Relaxed point defects in MgHgTe2 (R3m)

Each is one defect in a periodic cell, named by the atoms that it adds and removes. Nearby atoms may have rearranged, and its site needn't be the most stable one. Unless it was free, the lattice is the bulk crystal's, which may come from another functional.

One interstitial Cu atom (CuHg24Mg24Te48, charge +1), relaxed in r2SCAN+rVV10:
97
Lattice="13.7954 7.9648 0 13.7954 -7.9648 0 -4.5985 5.3099 -14.8699" pbc="T T T"
Mg 11.51 1.333 -14.862
Mg 0.01 5.305 -14.863
Mg 9.211 5.298 -14.863
Mg 11.506 9.301 -14.852
Mg 9.213 -2.632 -14.839
Mg 16.036 1.338 -14.85
Mg 13.801 5.329 -14.84
Mg 18.405 5.318 -14.845
Mg 6.983 9.307 -14.841
Te 2.325 4 -14.058
Te 6.889 4.001 -14.053
Te 4.609 0.013 -14.037
Te 9.205 0.026 -14.027
Te 13.78 -0.014 -14.016
Te -2.291 3.989 -14.031
Te 11.514 3.983 -14.031
Te 16.097 3.993 -14.043
Te 20.713 3.996 -14.034
Te 9.236 7.945 -14.009
Te 4.61 8.035 -14.049
Te 13.809 7.983 -14.024
Hg 4.61 -0.001 -11.205
Hg 9.219 0.022 -11.19
Hg 13.77 0.028 -11.19
Hg 2.32 3.941 -11.234
Hg 6.891 3.941 -11.229
Hg -2.283 3.996 -11.198
Hg 11.497 3.997 -11.201
Hg 16.041 4.015 -11.222
Hg 20.769 4.021 -11.209
Hg 9.254 7.995 -11.182
Hg 13.806 7.985 -11.188
Hg 4.614 8.025 -10.83
Te 2.284 6.617 -10.266
Te 6.953 6.616 -10.255
Te 6.917 -1.302 -10.228
Te 11.503 -1.323 -10.217
Te 0.015 2.672 -10.229
Te 4.607 2.652 -10.218
Te 9.206 2.678 -10.22
Te 13.795 2.667 -10.217
Te 18.406 2.764 -10.246
Te 11.526 6.64 -10.208
Te 16.106 6.654 -10.234
Te 9.227 10.632 -10.212
Mg 16.115 -1.335 -7.471
Mg 18.413 2.69 -7.451
Mg 6.933 6.647 -7.461
Mg 16.104 6.64 -7.451
Mg 6.904 -1.324 -7.439
Mg 11.513 -1.323 -7.426
Mg 4.6 2.646 -7.428
Mg 13.82 2.636 -7.424
Mg 0.014 2.674 -7.44
Mg 9.21 2.651 -7.429
Mg 23.003 2.674 -7.42
Mg 11.502 6.656 -7.421
Te 9.208 -2.642 -6.6
Te 13.823 -2.643 -6.599
Te 2.297 1.326 -6.606
Te 6.905 1.33 -6.605
Te 11.513 1.331 -6.596
Te 16.134 1.319 -6.623
Te 20.702 1.334 -6.623
Te 4.632 5.315 -6.625
Te 9.214 5.31 -6.577
Te 13.802 5.304 -6.615
Te 18.397 5.327 -6.586
Te 11.51 9.308 -6.605
Hg 9.225 -2.656 -3.767
Hg 13.832 -2.669 -3.77
Hg 18.264 -2.493 -3.825
Hg 2.331 1.331 -3.783
Hg 6.893 1.258 -3.781
Hg 11.528 1.318 -3.761
Hg 16.091 1.294 -3.801
Hg 20.726 1.371 -3.802
Hg 25.262 1.363 -3.785
Hg 18.401 5.291 -3.753
Hg 9.214 5.375 -3.776
Hg 14.039 5.5 -3.827
Te 11.526 -3.971 -2.794
Te 16.137 -3.991 -2.788
Te 4.595 -0.021 -2.784
Te 9.22 0.003 -2.804
Te 13.818 -0.023 -2.787
Te 22.991 0.026 -2.772
Te 18.431 0.068 -2.77
Te 16.115 3.944 -2.779
Te 6.865 3.951 -2.783
Te 11.59 3.988 -2.782
Te 20.719 3.998 -2.794
Te 13.795 8.056 -2.768
Cu 9.24 3.605 -1.669
Mg 6.909 -3.971 -0.002
Mg 11.502 -3.969 -0.002
Mg 9.204 0.055 -0.019

One interstitial B atom (BHg12Mg12Te24, charge +3), relaxed in r2SCAN+rVV10:
49
Lattice="-9.197 2.6549 -7.4349 -2.2992 -9.2923 -7.4349 -11.4962 1.3275 7.4349" pbc="T T T"
Hg -11.413 -4.391 -11.264
Te -13.848 -5.167 -10.214
Te -9.043 -5.216 -10.149
Mg -4.652 -5.365 -7.391
Mg -18.383 -5.285 -7.385
Mg -13.812 -5.263 -7.399
Mg -9.262 -5.344 -7.373
Mg -22.843 -5.236 -7.386
Mg -11.535 -1.42 -7.407
Mg -6.971 -1.352 -7.383
Te -11.47 1.35 -6.962
Te -16.092 -6.66 -6.707
Te -11.563 -6.677 -6.605
Te -6.956 -6.644 -6.59
Te -9.244 -2.694 -6.601
Te -18.386 -2.649 -6.618
Te -13.837 -2.648 -6.586
Hg -16.136 -6.369 -3.969
Hg -4.812 -2.83 -3.962
Hg -11.078 -6.387 -3.897
Hg -7.056 -6.642 -3.797
Hg -9.288 -2.79 -3.812
Hg -13.821 -2.628 -3.803
Hg -18.243 -2.546 -3.85
Hg -16.06 1.284 -3.777
Hg -7.188 1.596 -3.812
Hg -11.378 1.387 -3.068
Te -6.991 -4.029 -2.777
Te -9.088 -0.124 -2.777
Te -13.769 -0.001 -2.801
Te -9.242 -8.053 -2.739
Te -11.597 -3.967 -2.73
Te -16.083 -3.925 -2.742
Te -2.295 -3.5 -2.712
Te -4.217 -0.255 -2.709
Te -18.342 0.004 -2.734
B -2.279 -1.302 -1.89
Mg -6.903 -3.982 0.001
Mg -13.844 -0.037 0.001
Mg -9.146 -0.04 0.036
Mg -4.7 0.031 0.039
Mg -11.471 -3.978 0.067
Te -16.148 -1.362 0.727
Te -11.499 -1.306 0.74
Te -13.792 -5.249 0.882
Te -6.899 -1.369 0.868
Te -18.328 2.62 0.889
Hg -11.219 -1.353 3.48
Te -11.9 1.141 4.746

One interstitial B atom (BHg12Mg12Te24, charge +1), loosely relaxed in r2SCAN+rVV10:
49
Lattice="-9.197 2.6549 -7.4349 -2.2992 -9.2923 -7.4349 -11.4962 1.3275 7.4349" pbc="T T T"
Mg -11.514 -6.607 -14.782
Hg -11.628 -3.855 -11.121
Te -13.812 -5.348 -10.16
Te -9.254 -5.126 -10.166
Mg -9.071 -5.455 -7.368
Mg -4.711 -5.523 -7.386
Mg -18.395 -5.276 -7.42
Mg -13.787 -5.29 -7.367
Mg -15.959 -1.273 -7.429
Mg -6.978 -1.284 -7.4
Mg -11.367 -1.444 -7.233
Te -6.9 -7.067 -6.821
Te -16.107 -6.642 -6.619
Te -11.488 -6.627 -6.57
Te -18.3 -2.637 -6.607
Te -13.744 -2.677 -6.452
Te -11.424 1.234 -6.539
Te -9.074 -2.81 -6.437
Hg -4.71 -2.031 -4.252
Hg -6.8 -6.881 -4.097
Hg -11.453 -6.632 -3.752
Hg -16.056 -6.496 -3.834
Hg -18.37 -2.681 -3.795
Hg -11.502 1.321 -3.723
Hg -7.013 1.565 -3.741
Hg -13.698 -2.651 -3.605
Hg -9.105 -2.58 -3.597
Hg -16.17 1.378 -3.602
Te -6.601 -4.147 -2.877
Te -9.143 -7.891 -2.775
Te -13.823 0.031 -2.789
Te -4.638 0.243 -2.789
Te -11.39 -3.994 -2.71
Te -16.075 -3.933 -2.739
Te -18.499 -0.026 -2.746
Te -9.169 0.047 -2.715
Te -2.692 -3.865 -2.625
B -4.762 -3.251 -1.856
Mg -4.669 -1.314 -0.445
Mg -13.805 0.013 -0.026
Mg -11.459 -4.027 0.089
Mg -9.244 0.005 0.073
Te -16.138 -1.415 0.583
Te -13.799 -5.28 0.918
Te -11.571 -1.348 0.877
Te -18.394 2.69 0.867
Te -7.038 -1.365 0.983
Hg -11.247 -1.035 3.622
Te -11.536 1.463 4.72

One interstitial B atom (BHg12Mg12Te24, charge -1), loosely relaxed in r2SCAN+rVV10:
49
Lattice="-9.197 2.6549 -7.4349 -2.2992 -9.2923 -7.4349 -11.4962 1.3275 7.4349" pbc="T T T"
Hg -11.788 -4.022 -11.222
Te -14.193 -5.161 -10.393
Te -9.387 -5.305 -10.327
Mg -18.451 -5.366 -7.555
Mg -13.816 -5.28 -7.619
Mg -9.246 -5.28 -7.525
Mg -11.535 -1.377 -7.504
Mg -6.967 -1.358 -7.476
Mg -4.723 -5.362 -7.395
Mg -16.016 -1.374 -7.237
Te -7.029 -6.705 -6.67
Te -16.113 -6.626 -6.699
Te -11.56 -6.624 -6.665
Te -18.399 -2.71 -6.682
Te -11.563 1.289 -6.676
Te -9.244 -2.65 -6.629
Te -13.732 -2.759 -6.381
Hg -16.082 -6.439 -3.881
Hg -4.023 -2.252 -3.853
Hg -15.989 1.066 -3.895
Hg -11.675 -6.609 -3.779
Hg -7.872 -6.307 -3.83
Hg -18.522 -2.795 -3.828
Hg -7.075 1.332 -3.828
Hg -11.504 1.558 -3.804
Hg -8.678 -2.648 -3.677
Hg -13.643 -2.756 -3.56
B -7.416 -4.313 -3.273
Te -9.531 -8.294 -2.873
Te -2.013 -4.016 -2.893
Te -9.324 -0.027 -2.905
Te -4.631 0.238 -2.883
Te -11.329 -4.031 -2.808
Te -16.133 -3.89 -2.767
Te -18.309 -0.154 -2.843
Te -13.693 -0.035 -2.825
Te -5.552 -4.135 -2.269
Mg -11.542 -4.044 -0.056
Mg -9.25 0.036 -0.118
Mg -4.64 -0.028 -0.099
Mg -0.085 -0.024 -0.095
Mg -13.838 -0.016 -0.049
Te -11.508 -1.356 0.744
Te -6.965 -1.33 0.74
Te -13.865 -5.339 0.779
Te -16.129 -1.333 0.833
Te -18.467 2.642 0.763
Hg -11.224 -1.324 3.567
Te -11.647 1.292 4.542

One interstitial B atom (BHg12Mg12Te24, atomic moments summing to 0.6 μB), relaxed in r2SCAN+rVV10:
49
Lattice="-9.197 2.6549 -7.4349 -2.2992 -9.2923 -7.4349 -11.4962 1.3275 7.4349" pbc="T T T"
Hg -11.706 -4.042 -11.243
Te -14.077 -5.22 -10.376
Te -9.38 -5.403 -10.331
Mg -13.863 -5.322 -7.589
Mg -18.457 -5.356 -7.502
Mg -4.674 -5.406 -7.488
Mg -9.274 -5.345 -7.544
Mg -11.578 -1.363 -7.489
Mg -7.009 -1.356 -7.474
Mg -16.128 -1.342 -6.937
Te -6.992 -6.732 -6.768
Te -16.141 -6.656 -6.675
Te -11.583 -6.66 -6.698
Te -9.287 -2.705 -6.689
Te -18.484 -2.708 -6.635
Te -11.548 1.281 -6.645
Te -13.786 -2.76 -6.472
Hg -3.878 -2.262 -4.118
Hg -7.204 -6.275 -3.966
Hg -16.031 -6.479 -3.854
Hg -11.587 -6.691 -3.848
Hg -9.031 -2.997 -3.82
Hg -18.58 -2.761 -3.784
Hg -7.04 1.203 -3.818
Hg -11.378 1.426 -3.759
Hg -13.737 -2.657 -3.632
Hg -16.058 1.362 -3.643
B -7.368 -4.251 -3.26
Te -2.114 -4.039 -2.88
Te -9.269 -0.22 -2.917
Te -13.732 0.028 -2.867
Te -4.571 0.142 -2.894
Te -9.272 -7.937 -2.842
Te -11.504 -4.066 -2.82
Te -16.16 -3.898 -2.836
Te -18.344 -0.103 -2.826
Te -5.851 -3.468 -2.075
Mg -4.664 -0.118 -0.078
Mg -13.814 -0.012 -0.104
Mg -9.252 -0.013 -0.131
Mg -0.072 -0.043 -0.085
Mg -11.572 -4.01 -0.048
Te -16.137 -1.364 0.688
Te -13.859 -5.357 0.774
Te -11.532 -1.351 0.767
Te -18.46 2.622 0.766
Te -6.996 -1.27 0.94
Hg -11.302 -1.336 3.589
Te -11.575 1.29 4.557

One interstitial B atom (BHg12Mg12Te24, charge +2, atomic moments summing to 0.6 μB), loosely relaxed in r2SCAN+rVV10:
49
Lattice="-9.197 2.6549 -7.4349 -2.2992 -9.2923 -7.4349 -11.4962 1.3275 7.4349" pbc="T T T"
Hg -11.407 -4.494 -11.315
Te -9.117 -5.376 -10.159
Te -13.881 -5.13 -10.233
Mg -18.417 -5.296 -7.399
Mg -9.277 -5.293 -7.39
Mg -4.689 -5.29 -7.408
Mg -22.827 -5.204 -7.38
Mg -13.825 -5.238 -7.417
Mg -11.509 -1.434 -7.428
Mg -6.997 -1.272 -7.376
Te -11.422 1.333 -6.962
Te -16.098 -6.609 -6.654
Te -11.576 -6.671 -6.633
Te -6.972 -6.636 -6.627
Te -18.41 -2.65 -6.601
Te -13.836 -2.614 -6.58
Te -9.237 -2.676 -6.543
Hg -11.167 -6.46 -3.897
Hg -15.999 -6.369 -3.874
Hg -4.832 -2.769 -3.856
Hg -7.087 -6.609 -3.839
Hg -18.436 -2.641 -3.801
Hg -13.848 -2.54 -3.777
Hg -16.125 1.275 -3.817
Hg -9.403 -2.707 -3.717
Hg -6.514 1.169 -3.656
Hg -11.363 1.413 -3.083
Te -9.059 -0.044 -2.868
Te -9.243 -8.057 -2.762
Te -7.06 -4.013 -2.785
Te -16.12 -3.858 -2.756
Te -13.8 0.075 -2.787
Te -11.676 -4.013 -2.742
Te -2.263 -3.539 -2.738
Te -4.156 -0.22 -2.691
Te -18.359 -0.044 -2.739
B -2.128 -1.377 -1.873
Mg -9.181 -0.03 -0.079
Mg -11.486 -3.978 0.047
Mg -6.928 -3.985 -0.006
Mg -13.899 0.019 0.023
Mg -4.671 0.013 0.035
Te -11.533 -1.287 0.693
Te -16.191 -1.309 0.795
Te -6.928 -1.347 0.823
Te -13.834 -5.213 0.861
Te -18.353 2.671 0.912
Hg -11.205 -1.413 3.422
Te -11.779 1.115 4.733

One interstitial O atom (Hg24Mg24OTe48, charge -2), relaxed in r2SCAN+rVV10:
97
Lattice="13.7954 7.9648 0 13.7954 -7.9648 0 -4.5985 5.3099 -14.8699" pbc="T T T"
Mg 6.843 1.156 -14.85
Mg 4.565 5.078 -14.852
Mg -4.448 5.379 -14.865
Mg 13.605 5.38 -14.861
Mg 16.115 9.124 -14.854
Mg 11.33 9.314 -14.853
Mg 11.618 1.362 -14.837
Mg 0.088 5.384 -14.833
Mg 9.056 5.391 -14.847
Te 14.045 0.136 -14.208
Te 18.377 7.625 -14.206
Te 8.897 8.103 -14.209
Te 9.284 0.053 -14.038
Te 2.252 3.823 -14.016
Te 6.891 3.825 -14.021
Te -2.201 4.006 -14.021
Te 11.349 4.018 -14.032
Te 13.678 8.025 -14.042
Te 15.785 4.12 -13.863
Te 20.947 4.119 -13.891
Te 4.567 7.608 -13.883
Hg 4.583 -0.029 -11.453
Hg 13.794 -0.003 -11.454
Hg 9.164 7.951 -11.457
Hg 9.16 -0.072 -11.192
Hg -2.356 3.966 -11.174
Hg 2.304 3.988 -11.17
Hg 6.867 3.996 -11.172
Hg 11.501 3.961 -11.188
Hg 13.792 7.909 -11.191
Hg 16.004 3.997 -11.081
Hg 20.732 3.989 -11.11
Hg 4.566 7.871 -11.101
Te 11.528 -1.322 -10.278
Te 4.587 2.579 -10.269
Te 9.177 2.615 -10.254
Te 18.368 2.634 -10.267
Te 11.43 6.645 -10.292
Te 6.834 -1.302 -10.206
Te -0.017 2.631 -10.242
Te 13.735 2.571 -10.19
Te 2.2 6.624 -10.192
Te 6.944 6.63 -10.213
Te 16.119 6.682 -10.198
Te 9.205 10.535 -10.202
Mg 11.471 -1.362 -7.486
Mg -0.013 2.638 -7.469
Mg 4.584 2.625 -7.482
Mg 9.172 2.638 -7.482
Mg 18.347 2.629 -7.49
Mg 11.463 6.62 -7.502
Mg 16.023 -1.355 -7.413
Mg 6.856 -1.344 -7.43
Mg 13.734 2.605 -7.411
Mg 22.978 2.596 -7.426
Mg 6.907 6.597 -7.436
Mg 16.086 6.65 -7.419
Te 4.566 5.292 -6.653
Te 13.774 5.294 -6.656
Te 9.168 -2.693 -6.634
Te 13.74 -2.689 -6.561
Te 2.29 1.335 -6.571
Te 6.878 1.311 -6.608
Te 11.439 1.272 -6.596
Te 16.058 1.305 -6.585
Te 20.646 1.302 -6.626
Te 9.198 5.276 -6.638
Te 18.365 5.277 -6.582
Te 11.501 9.259 -6.607
Hg 9.173 -2.659 -3.786
Hg 18.377 -2.698 -3.809
Hg 6.864 1.331 -3.765
Hg 20.68 1.316 -3.782
Hg 25.263 1.283 -3.76
Hg 13.752 5.283 -3.805
Hg 13.754 -2.686 -3.703
Hg 2.286 1.322 -3.721
Hg 11.466 1.31 -3.749
Hg 16.093 1.299 -3.729
Hg 9.166 5.282 -3.749
Hg 18.369 5.289 -3.726
Te 11.452 -4.024 -2.785
Te 16.08 -3.981 -2.774
Te 4.589 -0.022 -2.771
Te 9.161 -0.029 -2.786
Te 13.767 -0.018 -2.784
Te 18.383 -0.037 -2.796
Te 22.964 -0.016 -2.839
Te 6.861 3.965 -2.827
Te 11.482 3.958 -2.837
Te 16.056 3.972 -2.79
Te 20.677 3.96 -2.794
Te 13.788 7.939 -2.798
O 9.162 5.284 -0.494
Mg 22.959 -0.826 -0.099
Mg 7.556 4.359 -0.083
Mg 10.769 4.355 -0.103

One interstitial O atom (Hg24Mg24OTe48), relaxed in r2SCAN+rVV10:
97
Lattice="13.7954 7.9648 0 13.7954 -7.9648 0 -4.5985 5.3099 -14.8699" pbc="T T T"
Mg 11.496 1.317 -14.867
Mg 13.768 5.283 -14.862
Mg 6.908 1.295 -14.793
Mg 4.578 5.323 -14.796
Mg 9.174 5.287 -14.84
Te -2.316 3.969 -14.082
Te 20.669 3.971 -14.107
Te 4.577 -0.017 -14.03
Te 9.218 -0.023 -14.001
Te 13.8 -0.014 -14.039
Te 2.28 3.958 -14.023
Te 6.876 3.963 -14.008
Te 11.475 3.964 -14.004
Te 16.076 3.95 -14.045
Te 9.178 7.945 -14.031
Te 13.781 7.944 -14.04
Te 4.592 7.98 -13.998
Hg 20.68 3.988 -11.288
Hg 4.565 0.002 -11.185
Hg 9.171 0.008 -11.161
Hg 13.799 -0.004 -11.205
Hg -2.307 3.93 -11.249
Hg 16.089 3.948 -11.206
Hg 2.275 3.977 -11.185
Hg 6.882 3.962 -11.168
Hg 11.487 3.976 -11.159
Hg 9.182 7.949 -11.187
Hg 4.585 7.995 -11.163
Hg 13.792 7.954 -11.203
Te 11.49 -1.363 -10.28
Te 6.877 -1.349 -10.266
Te 9.165 10.625 -10.284
Te -0.021 2.64 -10.222
Te 4.573 2.647 -10.223
Te 9.187 2.647 -10.193
Te 13.786 2.645 -10.211
Te 18.4 2.677 -10.216
Te 2.298 6.631 -10.223
Te 6.883 6.623 -10.229
Te 11.486 6.645 -10.213
Te 16.078 6.611 -10.238
Mg 11.79 -1.237 -7.551
Mg 6.98 -1.774 -7.516
Mg 22.673 2.919 -7.515
Mg 16.159 -1.352 -7.432
Mg -0.083 2.642 -7.425
Mg 4.584 2.591 -7.428
Mg 9.129 2.555 -7.399
Mg 18.304 2.618 -7.415
Mg 13.752 2.743 -7.414
Mg 6.906 6.598 -7.439
Mg 16.066 6.643 -7.446
Mg 11.399 6.767 -7.42
O 8.297 -3.23 -7.249
Te 6.829 1.103 -6.743
Te 11.26 9.491 -6.67
Te 13.898 -2.688 -6.559
Te 2.239 1.326 -6.61
Te 16.006 1.307 -6.603
Te 20.6 1.287 -6.613
Te 4.631 5.251 -6.589
Te 9.197 5.251 -6.611
Te 18.322 5.263 -6.586
Te 13.718 5.404 -6.604
Te 11.507 1.35 -6.546
Te 9.477 -1.997 -6.159
Hg 6.902 1.27 -3.965
Hg 25.251 1.306 -3.865
Hg 2.303 1.308 -3.772
Hg 16.087 1.313 -3.779
Hg 20.679 1.289 -3.787
Hg 9.161 5.287 -3.768
Hg 13.809 5.307 -3.77
Hg 18.365 5.344 -3.758
Hg 18.418 -2.672 -3.749
Hg 13.807 -2.648 -3.714
Hg 11.498 1.322 -3.696
Hg 9.257 -2.69 -3.385
Te 16.115 -3.997 -2.786
Te 4.618 0.02 -2.805
Te 13.796 -0.005 -2.765
Te 18.378 -0.015 -2.79
Te 22.981 -0.017 -2.816
Te 6.901 3.891 -2.833
Te 11.496 3.996 -2.808
Te 16.088 3.966 -2.799
Te 20.664 3.956 -2.813
Te 13.765 7.983 -2.836
Te 11.582 -4.058 -2.703
Te 9.172 0.062 -2.71
Mg 4.594 -0.013 -0.01
Mg 22.956 -0.011 -0.022
Mg 6.899 3.954 -0.038
Mg 11.487 3.958 -0.024
Mg 16.073 3.954 -0.004
Mg 20.678 3.96 -0.013
Mg 13.776 7.967 -0.042
